Relaxed structures: Fm-3m Pd(110) on P-62m CaP(10-10)

4 cells of Pd(110) on 1 of CaP(10-10), with [1-10] along [0001]; the film is strained by +3.5% and −2.2% in the plane and +0.1% along its normal. The learned potential PET-MAD placed the film on the substrate, for up to three pairs of terminations. DFT then relaxed up to 6 Å on each side of the interface, with the rest of the substrate held and the rest of the film rigid, and the same atoms of each slab alone.

The interface (24 Ca, 24 P and 36 Pd atoms), relaxed in r2SCAN+rVV10:
84
Lattice="5.7042 0 0 0 7.626 0 0 0 50.4" pbc="T T F"
Ca 2.852 5.466 6.839
P 1.105 7.566 6.873
P 4.591 7.575 6.872
Ca 0.001 2.434 7.114
Ca 2.852 1.046 9.006
P 1.726 3.79 8.959
P 3.979 3.786 8.956
Ca 5.702 6.144 9.075
Ca 0 2.622 11.069
P 1.147 0 11.219
P 4.557 0 11.219
Ca 2.852 5.176 11.378
Ca 2.852 1.363 13.261
P 1.147 3.813 13.42
P 4.557 3.813 13.42
Ca 0 6.451 13.587
P 1.734 0 15.622
P 3.97 0 15.622
Ca 0 2.349 15.622
Ca 2.852 4.9 15.622
Ca 0 6.451 17.656
P 1.147 3.813 17.823
P 4.557 3.813 17.823
Ca 2.852 1.363 17.983
Ca 2.852 5.176 19.865
P 1.147 0 20.025
P 4.557 0 20.025
Ca 0 2.638 20.191
Ca 2.852 1.087 22.226
P 1.734 3.813 22.226
P 3.97 3.813 22.226
Ca 0 6.162 22.226
Ca 0 2.638 24.261
P 1.147 0 24.427
P 4.557 0 24.427
Ca 2.852 5.176 24.587
Ca 2.852 1.399 26.404
P 1.149 3.793 26.675
P 4.555 3.793 26.675
Ca 0 6.412 26.735
P 1.737 7.622 28.651
P 3.968 7.622 28.651
Ca 2.852 4.909 28.906
Ca 0 2.379 28.955
Ca 0 6.742 30.705
Ca 2.852 0.521 31.208
P 1.113 3.947 31.203
P 4.592 3.947 31.203
Pd 1.326 2.194 32.654
Pd 4.38 2.194 32.654
Pd 1.515 5.689 32.684
Pd 4.19 5.689 32.684
Pd 0 0.08 33.895
Pd 2.852 0.146 33.985
Pd 2.853 3.847 34.181
Pd 0 4.001 34.224
Pd 1.401 1.968 35.451
Pd 4.304 1.968 35.451
Pd 1.45 5.887 35.457
Pd 4.254 5.887 35.457
Pd 2.851 0.12 36.829
Pd 5.704 0.116 36.806
Pd 2.851 3.923 36.854
Pd 5.703 3.933 36.863
Pd 1.425 2.023 38.218
Pd 4.277 2.023 38.218
Pd 1.425 5.836 38.218
Pd 4.277 5.836 38.218
Pd 0 0.117 39.563
Pd 2.852 0.117 39.563
Pd 0 3.93 39.563
Pd 2.852 3.93 39.563
Pd 1.43 2.025 40.935
Pd 4.282 2.025 40.935
Pd 1.43 5.838 40.935
Pd 4.282 5.838 40.935
Pd 0.004 0.117 42.344
Pd 2.856 0.117 42.344
Pd 0.004 3.93 42.344
Pd 2.856 3.93 42.344
Pd 1.43 2.023 43.609
Pd 4.282 2.023 43.609
Pd 1.43 5.836 43.609
Pd 4.282 5.836 43.609

The slab of P-62m CaP(10-10) alone (24 Ca and 24 P atoms), relaxed in r2SCAN+rVV10:
48
Lattice="5.7042 0 0 0 7.626 0 0 0 38.4" pbc="T T F"
Ca 2.852 5.466 7.124
P 1.105 7.566 7.158
P 4.591 7.575 7.157
Ca 0.001 2.434 7.4
P 1.726 3.79 9.244
P 3.979 3.786 9.241
Ca 2.852 1.046 9.292
Ca 5.702 6.144 9.361
Ca 0 2.622 11.354
P 1.147 0 11.504
P 4.557 0 11.504
Ca 2.852 5.176 11.664
Ca 2.852 1.363 13.546
P 1.147 3.813 13.706
P 4.557 3.813 13.706
Ca 0 6.451 13.873
P 1.734 0 15.907
P 3.97 0 15.907
Ca 0 2.349 15.907
Ca 2.852 4.9 15.907
Ca 0 6.451 17.942
P 1.147 3.813 18.109
P 4.557 3.813 18.109
Ca 2.852 1.363 18.268
Ca 2.852 5.176 20.151
P 1.147 0 20.31
P 4.557 0 20.31
Ca 0 2.638 20.477
Ca 2.852 1.087 22.512
P 1.734 3.813 22.512
P 3.97 3.813 22.512
Ca 0 6.162 22.512
Ca 0 2.638 24.546
P 1.147 0 24.713
P 4.557 0 24.713
Ca 2.852 5.176 24.872
Ca 2.852 1.364 26.766
P 1.154 3.817 26.874
P 4.55 3.816 26.874
Ca 0 6.44 27.078
Ca 0 2.377 29.072
Ca 2.852 4.847 29.138
P 1.73 7.613 29.169
P 3.975 7.614 29.169
Ca 0.001 6.217 31.001
Ca 2.853 1.671 31.279
P 1.128 3.769 31.263
P 4.577 3.771 31.263

The strained slab of Fm-3m Pd(110) alone (36 Pd atoms), relaxed in r2SCAN+rVV10:
36
Lattice="5.7042 0 0 0 7.626 0 0 0 24" pbc="T T F"
Pd 1.433 2.031 6.616
Pd 4.285 2.031 6.616
Pd 1.433 5.845 6.615
Pd 4.285 5.844 6.616
Pd 0.004 0.125 7.856
Pd 2.856 0.125 7.856
Pd 0.004 3.938 7.856
Pd 2.856 3.938 7.856
Pd 1.426 2.031 9.272
Pd 4.278 2.031 9.272
Pd 1.426 5.844 9.272
Pd 4.278 5.844 9.272
Pd 2.849 0.124 10.637
Pd 5.701 0.124 10.637
Pd 2.849 3.937 10.637
Pd 5.701 3.937 10.637
Pd 1.422 2.03 12.009
Pd 4.274 2.03 12.009
Pd 1.422 5.843 12.009
Pd 4.274 5.843 12.009
Pd 2.849 0.125 13.353
Pd 5.702 0.125 13.353
Pd 2.849 3.938 13.353
Pd 5.702 3.938 13.353
Pd 1.427 2.032 14.726
Pd 4.279 2.032 14.726
Pd 1.427 5.845 14.726
Pd 4.279 5.845 14.726
Pd 0.001 0.125 16.134
Pd 2.853 0.125 16.134
Pd 0.001 3.938 16.134
Pd 2.853 3.938 16.134
Pd 1.428 2.03 17.4
Pd 4.28 2.03 17.4
Pd 1.428 5.843 17.4
Pd 4.28 5.843 17.4
